Relaxed surfaces of IrRu (P-6m2)

Miller indices refer to the conventional cell with roughly a = 2.7 Å, c = 4.3 Å. A slab's termination, or an adsorbate's site, needn't be the most stable one. Unless it was free, the lattice is the bulk crystal's, which may come from another functional.

A (0001) slab (2 Ir and 2 Ru atoms), relaxed in r2SCAN with the first 2 atoms held:
4
Lattice="2.7205 0 0 -1.3603 2.356 0 0 0 20.9029" pbc="T T F"
Ru 0 1.571 6.02
Ir 0 0 8.121
Ru 0 1.571 10.27
Ir 0 0 12.375

A (0001) slab with H2O added as an adsorbate (2 H, 14 Ir, 1 O and 14 Ru atoms), relaxed in r2SCAN with the first 14 atoms held:
31
Lattice="-1.3603 7.0681 0 -6.8013 2.356 0 0 0 20.9029" pbc="T T F"
Ir 0 0 6.018
Ir -4.081 2.356 6.018
Ir -1.36 2.356 6.018
Ir -5.441 4.712 6.018
Ir -2.721 4.712 6.018
Ir -6.801 7.068 6.018
Ir -4.081 7.068 6.018
Ru -2.721 1.571 8.121
Ru -6.801 3.927 8.121
Ru -4.081 3.927 8.121
Ru -1.36 3.927 8.121
Ru -5.441 6.283 8.121
Ru -2.721 6.283 8.121
Ru -6.801 8.639 8.121
Ir -4.081 2.353 10.269
Ir -1.361 2.359 10.288
Ir -5.44 4.71 10.285
Ir -2.72 4.712 10.272
Ir -6.8 7.069 10.268
Ir -4.084 7.071 10.269
Ir -1.364 7.068 10.287
Ru -2.754 1.574 12.373
Ru -6.809 3.932 12.425
Ru -4.05 3.923 12.369
Ru -1.37 3.958 12.371
Ru -5.422 6.306 12.372
Ru -2.741 6.26 12.372
Ru -6.792 8.608 12.372
O -6.757 3.905 14.674
H -6.66 2.956 14.851
H -5.887 4.291 14.857

A (0001) slab with H2O added as an adsorbate (2 H, 14 Ir, 1 O and 14 Ru atoms), relaxed in r2SCAN with the first 14 atoms held:
31
Lattice="-1.3603 7.0681 0 -6.8013 2.356 0 0 0 20.9029" pbc="T T F"
Ru -2.721 1.571 6.02
Ru -6.801 3.927 6.02
Ru -4.081 3.927 6.02
Ru -1.36 3.927 6.02
Ru -5.441 6.283 6.02
Ru -2.721 6.283 6.02
Ru -6.801 8.639 6.02
Ir 0 0 8.121
Ir -4.081 2.356 8.121
Ir -1.36 2.356 8.121
Ir -5.441 4.712 8.121
Ir -2.721 4.712 8.121
Ir -6.801 7.068 8.121
Ir -4.081 7.068 8.121
Ru -2.72 1.568 10.286
Ru -6.804 3.928 10.272
Ru -4.078 3.929 10.291
Ru -1.36 3.929 10.272
Ru -5.441 6.28 10.273
Ru -2.72 6.283 10.27
Ru -6.805 8.641 10.288
Ir -4.081 2.363 12.417
Ir -1.347 2.36 12.377
Ir -5.451 4.725 12.377
Ir -2.71 4.726 12.377
Ir -6.807 7.056 12.377
Ir -4.073 7.053 12.377
Ir -1.376 7.071 12.379
O -4.077 2.275 14.738
H -4.832 1.683 14.879
H -3.293 1.723 14.877

A (0001) slab with NH3 added as an adsorbate (3 H, 14 Ir, 1 N and 14 Ru atoms), relaxed in r2SCAN with the first 14 atoms held:
32
Lattice="-1.3603 7.0681 0 -6.8013 2.356 0 0 0 20.9029" pbc="T T F"
Ir 0 0 6.018
Ir -4.081 2.356 6.018
Ir -1.36 2.356 6.018
Ir -5.441 4.712 6.018
Ir -2.721 4.712 6.018
Ir -6.801 7.068 6.018
Ir -4.081 7.068 6.018
Ru -2.721 1.571 8.121
Ru -6.801 3.927 8.121
Ru -4.081 3.927 8.121
Ru -1.36 3.927 8.121
Ru -5.441 6.283 8.121
Ru -2.721 6.283 8.121
Ru -6.801 8.639 8.121
Ir -4.082 2.361 10.285
Ir -1.356 2.355 10.284
Ir -5.441 4.712 10.276
Ir -2.716 4.712 10.268
Ir -6.804 7.072 10.268
Ir -4.084 7.065 10.285
Ir -1.362 7.064 10.268
Ru -2.721 1.572 12.441
Ru -6.768 3.919 12.371
Ru -4.091 3.961 12.371
Ru -1.339 3.955 12.372
Ru -5.465 6.258 12.371
Ru -2.707 6.251 12.372
Ru -6.835 8.644 12.372
N -2.721 1.568 14.615
H -3.593 1.959 14.956
H -1.946 2.127 14.956
H -3.984 7.686 14.956

A (0001) slab with NH3 added as an adsorbate (3 H, 14 Ir, 1 N and 14 Ru atoms), relaxed in r2SCAN with the first 14 atoms held:
32
Lattice="-1.3603 7.0681 0 -6.8013 2.356 0 0 0 20.9029" pbc="T T F"
Ru -2.721 1.571 6.02
Ru -6.801 3.927 6.02
Ru -4.081 3.927 6.02
Ru -1.36 3.927 6.02
Ru -5.441 6.283 6.02
Ru -2.721 6.283 6.02
Ru -6.801 8.639 6.02
Ir 0 0 8.121
Ir -4.081 2.356 8.121
Ir -1.36 2.356 8.121
Ir -5.441 4.712 8.121
Ir -2.721 4.712 8.121
Ir -6.801 7.068 8.121
Ir -4.081 7.068 8.121
Ru -2.717 1.575 10.285
Ru -6.801 3.926 10.271
Ru -4.082 3.927 10.271
Ru -1.36 3.927 10.273
Ru -5.446 6.284 10.285
Ru -2.719 6.277 10.285
Ru -6.801 8.639 10.271
Ir -6.783 2.358 12.375
Ir -4.092 2.37 12.375
Ir -1.348 2.371 12.375
Ir -5.448 4.695 12.375
Ir -2.714 4.693 12.375
Ir -6.821 7.071 12.375
Ir -4.08 7.068 12.438
N -4.083 7.067 14.612
H -4.88 6.536 14.943
H -3.225 6.642 14.946
H -4.145 8.023 14.946
